Relaxed structures: F-43m SiC(110) on P63/mmc BaAgSb(11-20)

6 cells of SiC(110) on 1 of BaAgSb(11-20), with [001] along [1-100]; the film is strained by −0.2% and −3.6% in the plane and +1.2% along its normal. The learned potential PET-MAD placed the film on the substrate, for up to three pairs of terminations. DFT then relaxed up to 6 Å on each side of the interface, with the rest of the substrate held and the rest of the film rigid, and the same atoms of each slab alone.

The strained slab of F-43m SiC(110) alone (72 C and 72 Si atoms), relaxed in r2SCAN+rVV10:
144
Lattice="8.3902 0 0 0 9.2083 0 0 0 30.24" pbc="T T F"
C 4.08 2.307 6.528
C 8.275 2.307 6.529
C 4.08 5.377 6.527
C 8.274 5.377 6.53
C 4.08 8.446 6.528
C 8.274 8.446 6.529
Si 0.73 0.772 6.776
Si 4.925 0.773 6.774
Si 0.729 3.842 6.776
Si 4.925 3.842 6.774
Si 0.73 6.912 6.776
Si 4.925 6.912 6.774
C 1.998 0.773 8.105
C 6.192 0.773 8.104
Si 3.037 2.308 8.062
Si 7.232 2.308 8.063
C 1.997 3.842 8.105
C 6.192 3.842 8.104
Si 3.037 5.377 8.061
Si 7.231 5.377 8.063
C 1.998 6.911 8.105
C 6.192 6.912 8.104
Si 3.037 8.446 8.062
Si 7.232 8.447 8.063
Si 0.934 0.773 9.686
Si 5.129 0.773 9.686
C 4.07 2.308 9.663
C 8.266 2.307 9.664
Si 0.934 3.842 9.686
Si 5.129 3.842 9.686
C 4.07 5.377 9.663
C 8.266 5.377 9.664
Si 0.934 6.912 9.686
Si 5.129 6.912 9.685
C 4.071 8.447 9.663
C 8.266 8.447 9.664
C 1.986 0.772 11.23
C 6.18 0.773 11.23
Si 3.041 2.307 11.225
Si 7.236 2.308 11.225
C 1.986 3.842 11.23
C 6.18 3.843 11.23
Si 3.041 5.377 11.225
Si 7.236 5.377 11.225
C 1.985 6.912 11.229
C 6.179 6.912 11.229
Si 3.042 8.446 11.225
Si 7.236 8.446 11.225
Si 0.94 0.773 12.785
Si 5.135 0.773 12.785
C 4.08 2.307 12.785
C 8.275 2.307 12.785
Si 0.94 3.842 12.785
Si 5.135 3.842 12.785
C 4.08 5.377 12.785
C 8.275 5.377 12.785
Si 0.94 6.912 12.785
Si 5.135 6.912 12.785
C 4.08 8.446 12.785
C 8.275 8.446 12.785
C 1.982 0.773 14.341
C 6.177 0.773 14.341
Si 3.037 2.307 14.342
Si 7.232 2.307 14.342
C 1.982 3.842 14.341
C 6.177 3.842 14.341
Si 3.037 5.377 14.342
Si 7.232 5.377 14.342
C 1.982 6.912 14.341
C 6.177 6.912 14.341
Si 3.037 8.446 14.342
Si 7.232 8.446 14.342
Si 0.94 0.773 15.898
Si 5.135 0.773 15.898
C 4.08 2.307 15.898
C 8.275 2.307 15.898
Si 0.94 3.842 15.898
Si 5.135 3.842 15.898
C 4.08 5.377 15.898
C 8.275 5.377 15.898
Si 0.94 6.912 15.898
Si 5.135 6.912 15.898
C 4.08 8.446 15.898
C 8.275 8.446 15.898
C 1.982 0.773 17.454
C 6.177 0.773 17.454
Si 3.037 2.307 17.454
Si 7.232 2.307 17.454
C 1.982 3.842 17.454
C 6.177 3.842 17.454
Si 3.037 5.377 17.454
Si 7.232 5.377 17.454
C 1.982 6.912 17.454
C 6.177 6.912 17.454
Si 3.037 8.446 17.454
Si 7.232 8.446 17.454
Si 0.943 0.772 19.01
Si 5.138 0.772 19.01
C 4.083 2.307 19.004
C 8.278 2.307 19.004
Si 0.943 3.842 19.01
Si 5.138 3.842 19.01
C 4.083 5.377 19.004
C 8.278 5.377 19.004
Si 0.943 6.911 19.01
Si 5.138 6.911 19.01
C 4.083 8.446 19.004
C 8.278 8.446 19.004
Si 3.035 2.308 20.541
Si 7.23 2.308 20.541
Si 3.035 5.377 20.541
Si 7.23 5.377 20.541
Si 3.035 8.447 20.541
Si 7.23 8.447 20.541
C 1.979 0.773 20.568
C 6.174 0.773 20.568
C 1.979 3.843 20.568
C 6.174 3.843 20.568
C 1.979 6.912 20.568
C 6.174 6.912 20.568
C 4.103 2.307 22.12
C 8.298 2.307 22.12
C 4.103 5.377 22.12
C 8.298 5.377 22.12
C 4.103 8.446 22.12
C 8.298 8.446 22.12
Si 0.943 0.772 22.161
Si 5.138 0.772 22.161
Si 0.943 3.842 22.161
Si 5.138 3.842 22.161
Si 0.943 6.911 22.161
Si 5.138 6.911 22.161
Si 2.818 2.308 23.44
Si 7.013 2.308 23.44
Si 2.818 5.378 23.44
Si 7.013 5.378 23.44
Si 2.818 8.447 23.44
Si 7.013 8.447 23.44
C 2.003 0.772 23.685
C 6.198 0.772 23.685
C 2.003 3.841 23.685
C 6.198 3.841 23.685
C 2.003 6.911 23.685
C 6.198 6.911 23.685
